Relaxed structures from a DFT study of AlCl3 adsorbed on Al/Rh-terminated RhAl(110)

They can include metastable forms and reference structures, such as a clean host or a free molecule. Learned potentials proposed many of the starting structures, and made any amorphous part.

A slab (Al33Cl3Rh32), relaxed in rev-vdW-DF2 with the first 32 atoms held:
68
Lattice="10.3569 0 0 -3.4523 9.7646 0 0 0 22.5" pbc="T T F"
Rh 0.863 1.221 6
Al 3.452 1.221 6
Rh 6.042 1.221 6
Al 8.631 1.221 6
Al 0 3.662 6
Rh 2.589 3.662 6
Al 5.178 3.662 6
Rh 7.768 3.662 6
Rh -0.863 6.103 6
Al 1.726 6.103 6
Rh 4.315 6.103 6
Al 6.905 6.103 6
Al -1.726 8.544 6
Rh 0.863 8.544 6
Al 3.452 8.544 6
Rh 6.042 8.544 6
Al 0 0 8.114
Rh 2.589 0 8.114
Al 5.178 0 8.114
Rh 7.768 0 8.114
Rh -0.863 2.441 8.114
Al 1.726 2.441 8.114
Rh 4.315 2.441 8.114
Al 6.905 2.441 8.114
Al -1.726 4.882 8.114
Rh 0.863 4.882 8.114
Al 3.452 4.882 8.114
Rh 6.042 4.882 8.114
Rh -2.589 7.324 8.114
Al 0 7.324 8.114
Rh 2.589 7.324 8.114
Al 5.179 7.324 8.114
Rh 0.867 1.221 10.184
Al 3.446 1.216 10.249
Rh 6.03 1.226 10.18
Al 8.636 1.222 10.235
Al 0.003 3.663 10.239
Rh 2.597 3.654 10.184
Rh 7.753 3.673 10.199
Rh -0.868 6.114 10.174
Al 1.72 6.096 10.235
Rh 4.335 6.095 10.218
Rh 0.859 8.547 10.183
Al 3.453 8.542 10.24
Rh 6.043 8.539 10.2
Al -1.717 8.557 10.233
Al 5.176 3.663 10.263
Al 6.896 6.095 10.266
Rh 7.748 0.032 12.228
Rh -0.865 2.445 12.239
Rh 0.868 4.876 12.243
Rh 2.554 7.315 12.226
Rh 4.308 2.428 12.256
Rh 6.021 4.897 12.341
Rh 7.758 7.305 12.287
Rh -0.873 9.748 12.258
Al 1.711 2.434 12.444
Al 6.916 2.444 12.389
Al -1.677 4.895 12.405
Al 3.427 4.88 12.409
Al -3.445 9.755 12.429
Al 1.704 9.751 12.406
Al -0.037 7.299 12.491
Al 5.146 7.375 12.527
Al 7.183 6.87 14.62
Cl 6.462 4.719 14.854
Cl 5.086 7.782 14.952
Cl -1.961 7.335 16.295

A slab (Al33Cl3Rh32), relaxed in rev-vdW-DF2 with the first 32 atoms held:
68
Lattice="10.3569 0 0 -3.4523 9.7646 0 0 0 22.5" pbc="T T F"
Rh 0.863 1.221 6
Al 3.452 1.221 6
Rh 6.042 1.221 6
Al 8.631 1.221 6
Al 0 3.662 6
Rh 2.589 3.662 6
Al 5.178 3.662 6
Rh 7.768 3.662 6
Rh -0.863 6.103 6
Al 1.726 6.103 6
Rh 4.315 6.103 6
Al 6.905 6.103 6
Al -1.726 8.544 6
Rh 0.863 8.544 6
Al 3.452 8.544 6
Rh 6.042 8.544 6
Al 0 0 8.114
Rh 2.589 0 8.114
Al 5.178 0 8.114
Rh 7.768 0 8.114
Rh -0.863 2.441 8.114
Al 1.726 2.441 8.114
Rh 4.315 2.441 8.114
Al 6.905 2.441 8.114
Al -1.726 4.882 8.114
Rh 0.863 4.882 8.114
Al 3.452 4.882 8.114
Rh 6.042 4.882 8.114
Rh -2.589 7.324 8.114
Al 0 7.324 8.114
Rh 2.589 7.324 8.114
Al 5.179 7.324 8.114
Rh 0.873 1.216 10.183
Al 3.455 1.228 10.25
Rh 6.038 1.223 10.183
Al 8.635 1.229 10.235
Al 5.169 3.649 10.233
Al -0.001 3.658 10.24
Rh 2.59 3.658 10.184
Rh 7.756 3.663 10.174
Rh -0.878 6.113 10.199
Al 1.727 6.098 10.235
Rh 4.32 6.103 10.2
Al 3.455 8.544 10.24
Rh 6.056 8.528 10.218
Rh 0.855 8.553 10.18
Al 6.91 6.113 10.265
Al -1.728 8.546 10.263
Rh 7.764 0.036 12.226
Rh -0.856 2.438 12.243
Rh 0.859 4.883 12.239
Rh 2.552 7.332 12.228
Rh 2.599 0.012 12.256
Rh 4.328 2.456 12.258
Rh 6.056 4.897 12.287
Rh 7.748 7.338 12.342
Al -0.005 0.024 12.409
Al 5.184 0.026 12.406
Al 1.728 2.458 12.444
Al 8.635 4.831 12.406
Al 3.464 4.879 12.428
Al 0.002 7.312 12.389
Al 6.915 2.485 12.491
Al 5.119 7.337 12.525
Al 6.271 5.586 14.62
Cl -2.298 6.982 14.855
Cl 4.71 7.261 14.946
Cl 6.231 4.289 16.296

A slab (Al33Cl3Rh32), relaxed in rev-vdW-DF2 with the first 32 atoms held:
68
Lattice="10.3569 0 0 -3.4523 9.7646 0 0 0 22.5" pbc="T T F"
Rh 0.863 1.221 6
Al 3.452 1.221 6
Rh 6.042 1.221 6
Al 8.631 1.221 6
Al 0 3.662 6
Rh 2.589 3.662 6
Al 5.178 3.662 6
Rh 7.768 3.662 6
Rh -0.863 6.103 6
Al 1.726 6.103 6
Rh 4.315 6.103 6
Al 6.905 6.103 6
Al -1.726 8.544 6
Rh 0.863 8.544 6
Al 3.452 8.544 6
Rh 6.042 8.544 6
Al 0 0 8.114
Rh 2.589 0 8.114
Al 5.178 0 8.114
Rh 7.768 0 8.114
Rh -0.863 2.441 8.114
Al 1.726 2.441 8.114
Rh 4.315 2.441 8.114
Al 6.905 2.441 8.114
Al -1.726 4.882 8.114
Rh 0.863 4.882 8.114
Al 3.452 4.882 8.114
Rh 6.042 4.882 8.114
Rh -2.589 7.324 8.114
Al 0 7.324 8.114
Rh 2.589 7.324 8.114
Al 5.179 7.324 8.114
Rh 0.858 1.22 10.2
Al 3.452 1.226 10.235
Rh 6.057 1.21 10.199
Al 0.01 3.675 10.233
Rh 2.588 3.666 10.184
Al 5.179 3.665 10.24
Rh 7.779 3.661 10.174
Rh -0.859 6.101 10.183
Al 1.724 6.096 10.25
Rh 4.305 6.108 10.183
Al 6.9 6.094 10.235
Al -1.728 8.544 10.24
Rh 0.871 8.536 10.18
Rh 6.027 8.56 10.218
Al 8.625 1.21 10.265
Al 3.454 8.542 10.263
Rh 4.319 2.441 12.239
Rh 6.034 4.885 12.243
Rh 7.771 7.287 12.226
Rh -0.827 9.756 12.229
Rh 9.48 2.427 12.286
Rh 0.85 4.868 12.258
Rh 2.58 7.312 12.256
Rh 4.334 9.752 12.342
Al 5.176 0.012 12.39
Al 1.714 2.445 12.427
Al 6.9 2.493 12.406
Al 3.45 4.866 12.445
Al -0.005 7.297 12.406
Al 5.183 7.299 12.409
Al 8.62 4.838 12.491
Al -3.395 9.751 12.518
Al 9.271 1.739 14.619
Cl 0.473 0.054 14.933
Cl 7.482 0.346 14.858
Cl -1.031 3.03 16.298

A slab (Al33Cl3Rh32), relaxed in rev-vdW-DF2 with the first 32 atoms held:
68
Lattice="10.3569 0 0 -3.4523 9.7646 0 0 0 22.5" pbc="T T F"
Rh 0.863 1.221 6
Al 3.452 1.221 6
Rh 6.042 1.221 6
Al 8.631 1.221 6
Al 0 3.662 6
Rh 2.589 3.662 6
Al 5.178 3.662 6
Rh 7.768 3.662 6
Rh -0.863 6.103 6
Al 1.726 6.103 6
Rh 4.315 6.103 6
Al 6.905 6.103 6
Al -1.726 8.544 6
Rh 0.863 8.544 6
Al 3.452 8.544 6
Rh 6.042 8.544 6
Al 0 0 8.114
Rh 2.589 0 8.114
Al 5.178 0 8.114
Rh 7.768 0 8.114
Rh -0.863 2.441 8.114
Al 1.726 2.441 8.114
Rh 4.315 2.441 8.114
Al 6.905 2.441 8.114
Al -1.726 4.882 8.114
Rh 0.863 4.882 8.114
Al 3.452 4.882 8.114
Rh 6.042 4.882 8.114
Rh -2.589 7.324 8.114
Al 0 7.324 8.114
Rh 2.589 7.324 8.114
Al 5.179 7.324 8.114
Rh 0.861 1.221 10.185
Al 3.436 1.191 10.221
Rh 6.032 1.218 10.177
Al 8.633 1.216 10.238
Al 0.004 3.667 10.239
Rh 2.587 3.661 10.167
Al 5.189 3.68 10.24
Rh 7.755 3.675 10.201
Rh -0.876 6.113 10.186
Al 1.722 6.107 10.244
Rh 4.335 6.092 10.208
Rh 0.866 8.545 10.191
Rh 6.053 8.536 10.188
Al 3.449 8.551 10.248
Al 6.902 6.1 10.282
Al -1.722 8.546 10.254
Rh 4.292 2.435 12.217
Rh -0.856 2.454 12.238
Rh 0.848 4.891 12.242
Rh 2.586 7.345 12.246
Rh 4.323 9.76 12.239
Rh 2.608 0.012 12.253
Rh -2.584 7.334 12.272
Al 0.016 0.027 12.43
Al 6.912 2.4 12.36
Al -1.717 4.886 12.409
Al 3.394 4.872 12.413
Rh 6 4.858 12.357
Al 0.019 7.349 12.437
Al 5.173 7.327 12.42
Al 1.74 2.463 12.485
Al 5.2 0.051 12.73
Al 4.522 2.516 14.619
Cl 6.09 4.158 14.902
Cl 5.441 0.527 15.22
Cl 2.924 2.953 15.96

A slab (Al33Cl3Rh32), relaxed in rev-vdW-DF2 with the first 32 atoms held:
68
Lattice="10.3569 0 0 -3.4523 9.7646 0 0 0 22.5" pbc="T T F"
Rh 0.863 1.221 6
Al 3.452 1.221 6
Rh 6.042 1.221 6
Al 8.631 1.221 6
Al 0 3.662 6
Rh 2.589 3.662 6
Al 5.178 3.662 6
Rh 7.768 3.662 6
Rh -0.863 6.103 6
Al 1.726 6.103 6
Rh 4.315 6.103 6
Al 6.905 6.103 6
Al -1.726 8.544 6
Rh 0.863 8.544 6
Al 3.452 8.544 6
Rh 6.042 8.544 6
Al 0 0 8.114
Rh 2.589 0 8.114
Al 5.178 0 8.114
Rh 7.768 0 8.114
Rh -0.863 2.441 8.114
Al 1.726 2.441 8.114
Rh 4.315 2.441 8.114
Al 6.905 2.441 8.114
Al -1.726 4.882 8.114
Rh 0.863 4.882 8.114
Al 3.452 4.882 8.114
Rh 6.042 4.882 8.114
Rh -2.589 7.324 8.114
Al 0 7.324 8.114
Rh 2.589 7.324 8.114
Al 5.179 7.324 8.114
Rh 0.851 1.229 10.188
Al 3.448 1.221 10.238
Rh 6.057 1.213 10.201
Rh 2.59 3.66 10.185
Al 5.181 3.667 10.239
Rh 7.781 3.653 10.186
Rh -0.863 6.106 10.191
Al 1.704 6.078 10.221
Rh 4.316 6.1 10.167
Al 6.91 6.101 10.244
Al -1.719 8.544 10.248
Rh 0.863 8.534 10.177
Al 3.466 8.56 10.24
Rh 6.024 8.559 10.209
Al 8.629 1.218 10.282
Al 0.001 3.667 10.254
Rh 2.582 0.006 12.238
Rh 4.325 2.452 12.238
Rh 6.055 4.872 12.242
Rh -2.568 7.328 12.247
Rh 2.592 7.299 12.216
Rh -0.855 2.45 12.272
Rh 0.868 4.903 12.253
Al 1.746 2.464 12.43
Al 6.905 2.451 12.407
Al -1.708 4.91 12.437
Al 5.188 7.265 12.415
Rh 4.306 9.717 12.357
Al -3.447 9.761 12.422
Al 1.684 9.757 12.362
Al 3.469 4.903 12.484
Al 0.041 7.361 12.731
Al 2.592 7.544 14.618
Cl 3.596 9.579 14.899
Cl 0.411 7.729 15.223
Cl 3.559 6.188 15.95
